Relaxed surfaces of SnLa3 (Pm-3m)

Miller indices refer to the conventional cell with roughly a = 5.1 Å. A slab's termination, or an adsorbate's site, needn't be the most stable one. Unless it was free, the lattice is the bulk crystal's, which may come from another functional.

A (110) slab (18 La and 6 Sn atoms, net moment 2.7 μB), relaxed in r2SCAN:
24
Lattice="7.1373 0 0 0 10.0937 0 0 0 26.346" pbc="T T F"
La 1.518 7.57 7.995
La 5.619 7.57 7.995
La 3.569 0.202 9.691
La 3.569 4.845 9.691
Sn 0 5.158 9.681
Sn 0 9.982 9.681
La 1.717 2.523 11.291
La 5.42 2.523 11.291
La 1.834 7.57 11.405
La 5.303 7.57 11.405
La 0 0 13.173
Sn 3.569 0 13.173
La 0 5.047 13.173
Sn 3.569 5.047 13.173
La 1.834 2.523 14.941
La 5.303 2.523 14.941
La 1.717 7.57 15.055
La 5.42 7.57 15.055
Sn 0 0.112 16.665
Sn 0 4.935 16.665
La 3.569 5.249 16.654
La 3.569 9.892 16.654
La 1.518 2.523 18.351
La 5.619 2.523 18.351

A (211) slab (30 La and 10 Sn atoms, net moment 6.5 μB), relaxed in r2SCAN:
40
Lattice="7.1373 0 0 0 17.4827 0 0 0 25.9418" pbc="T T F"
La 1.811 0.222 7.98
La 5.326 0.222 7.98
La 3.569 2.85 8.798
La 3.569 11.042 8.757
Sn 0 2.875 8.964
Sn 0 11.719 9.11
La 1.673 5.829 9.915
La 5.464 5.829 9.915
La 1.759 14.504 9.866
La 5.378 14.504 9.866
La 0 8.769 10.67
Sn 3.569 0.03 10.82
La 0 17.45 10.947
Sn 3.569 8.671 10.971
La 1.76 2.935 11.936
La 5.377 2.935 11.936
La 1.872 11.637 11.944
La 5.266 11.637 11.944
Sn 0 5.828 12.971
La 3.569 5.828 12.971
Sn 0 14.569 12.971
La 3.569 14.569 12.971
La 1.872 0.018 13.998
La 5.266 0.018 13.998
La 1.76 8.72 14.006
La 5.377 8.72 14.006
Sn 3.569 2.984 14.971
La 0 11.688 14.995
Sn 3.569 11.626 15.122
La 0 2.886 15.271
La 1.673 5.826 16.027
La 5.464 5.826 16.027
La 1.759 14.634 16.075
La 5.378 14.634 16.075
Sn 0 17.419 16.832
Sn 0 8.781 16.978
La 3.569 8.805 17.144
La 3.569 0.613 17.185
La 1.811 11.433 17.962
La 5.326 11.433 17.962

A (310) slab (42 La and 14 Sn atoms, net moment 4.7 μB), relaxed in r2SCAN:
56
Lattice="10.0937 0 0 0 15.9595 0 0 0 26.8116" pbc="T T F"
La 2.523 12.355 7.589
La 2.523 4.971 8.207
La 5.518 3.482 8.73
La 9.622 3.482 8.73
Sn 0.058 10.923 8.963
Sn 4.989 10.923 8.963
La 2.523 1.268 9.115
La 2.523 8.53 9.105
La 7.57 8.45 9.064
La 7.57 0.613 9.507
La 0.518 14.189 10.151
La 4.529 14.189 10.151
Sn 0.037 6.405 10.289
Sn 5.009 6.405 10.289
La 7.57 12.061 10.825
La 2.523 4.152 11.033
La 7.57 4.084 11.109
La 2.523 11.667 11.28
Sn 0.022 1.606 11.577
Sn 5.025 1.606 11.577
La 5.174 9.357 11.937
La 9.967 9.357 11.937
La 7.57 15.056 12.365
La 2.523 15.135 12.525
La 7.57 7.298 12.684
La 2.523 7.361 12.739
La 0 4.788 13.406
La 5.047 4.788 13.406
Sn 0 12.768 13.406
Sn 5.047 12.768 13.406
La 7.57 2.214 14.073
La 2.523 2.277 14.128
La 7.57 10.4 14.286
La 2.523 10.479 14.447
La 0.127 0.219 14.875
La 4.92 0.219 14.875
Sn 5.069 7.97 15.234
Sn 10.072 7.97 15.234
La 7.57 13.869 15.532
La 2.523 5.492 15.703
La 7.57 5.423 15.779
La 2.523 13.474 15.987
Sn 5.084 3.171 16.522
Sn 10.056 3.171 16.522
La 5.565 11.346 16.66
La 9.576 11.346 16.66
La 2.523 8.963 17.304
La 7.57 1.046 17.707
La 2.523 1.126 17.748
La 7.57 8.308 17.697
Sn 5.105 14.612 17.849
Sn 10.035 14.612 17.849
La 0.471 6.094 18.081
La 4.576 6.094 18.081
La 7.57 4.605 18.605
La 7.57 13.18 19.222

A (211) slab (15 La and 5 Sn atoms, net moment 5.5 μB), relaxed in r2SCAN with the first 8 atoms held:
20
Lattice="7.1373 0 0 0 8.7414 0 0 0 24.9116" pbc="T T F"
La 0 0 10.911
Sn 3.569 0 10.911
La 1.784 2.914 11.941
La 5.353 2.914 11.941
Sn 0 5.828 12.971
La 3.569 5.828 12.971
La 1.784 0 14.001
La 5.353 0 14.001
La 1.816 0.163 8.013
La 5.322 0.163 8.013
La 3.569 2.799 8.726
Sn 0 2.841 8.961
La 1.698 5.796 9.929
La 5.439 5.796 9.929
Sn 3.569 2.957 14.997
La 0 2.895 15.32
La 1.734 5.896 16.063
La 5.404 5.896 16.063
Sn 0 8.657 16.881
La 3.569 0.507 17.157

A (311) slab (21 La and 7 Sn atoms, net moment 6.9 μB), relaxed in r2SCAN:
28
Lattice="7.1373 0 0 3.5687 11.8359 0 0 0 24.7701" pbc="T T F"
La 7.138 11.309 7.678
La 5.39 6.028 7.937
La 8.888 6.028 7.934
Sn 7.138 0.011 8.117
La 3.571 8.663 9.032
La 1.746 2.631 9.313
La 5.39 2.629 9.315
Sn 7.138 8.522 9.411
Sn 3.568 5.421 10.72
La 7.137 5.341 10.851
La 5.434 11.22 10.935
La 8.84 11.219 10.936
La 3.569 2.152 12.385
Sn 7.137 2.152 12.385
La 5.353 8.07 12.385
La 8.922 8.07 12.385
La 1.865 4.92 13.835
La 5.271 4.919 13.835
La 3.569 10.798 13.919
Sn 7.138 10.719 14.05
Sn 3.568 7.618 15.359
La 1.748 1.675 15.455
La 5.391 1.673 15.457
La 7.135 7.476 15.738
Sn 7.137 4.293 16.653
La 5.316 10.112 16.833
La 8.955 10.112 16.836
La 3.568 4.831 17.092
